Relaxed crystal structures

Cu2HgGeSe3S (Cm), relaxed in r2SCAN+rVV10:
{"group": "Cm", "cell": {"a": 8.038, "b": 8.068, "c": 6.732, "beta": 126.24}, "sites": [["Cu", "4b", 0, 0.2353, 0], ["Hg", "2a", 0.4943, 0, 0.4822], ["Ge", "2a", 1.0007, 0, 0.4812], ["Se", "2a", 0.6309, 0, 0.205], ["Se", "4b", 0.1326, 0.2295, 0.7598], ["S", "2a", 0.0935, 0, 0.2218]]}

Cu2GaAlO4 (P-3m1), relaxed in r2SCAN+rVV10:
{"group": "P-3m1", "cell": {"a": 2.894, "c": 11.362}, "sites": [["Cu", "2d", "1/3", "2/3", 0.2534], ["Ga", "1a", 0, 0, 0], ["Al", "1b", 0, 0, 0.5], ["O", "2d", "1/3", "2/3", 0.0907], ["O", "2d", "1/3", "2/3", 0.4166]]}

CuCd2InSe4 (I-42m), relaxed in r2SCAN+rVV10:
{"group": "I-42m", "cell": {"a": 5.917, "c": 11.985}, "sites": [["Cu", "2a", 0, 0, 0], ["In", "2b", 0, 0, 0.5], ["Cd", "4d", 0, 0.5, 0.25], ["Se", "8i", 0.2361, 0.2361, 0.1162]]}

SrCu2O4 (I41/a), relaxed in r2SCAN+rVV10:
{"group": "I4_1/a", "origin": 2, "cell": {"a": 5.917, "c": 9.456}, "sites": [["Sr", "4a", 0, 0.25, 0.125], ["Cu", "8d", 0, 0, 0.5], ["O", "16f", 0.1417, 0.0114, 0.328]]}

Cu2GaAlO4 (P2/m), relaxed in r2SCAN+rVV10:
{"group": "P2/m", "cell": {"a": 5.025, "b": 2.893, "c": 5.914, "beta": 106.43}, "sites": [["Ga", "1a", 0, 0, 0], ["Al", "1e", 0.5, 0.5, 0], ["Cu", "1g", 0.5, 0, 0.5], ["Cu", "1f", 0, 0.5, 0.5], ["O", "2m", 0.4006, 0, 0.1733], ["O", "2n", 0.8813, 0.5, 0.1744]]}
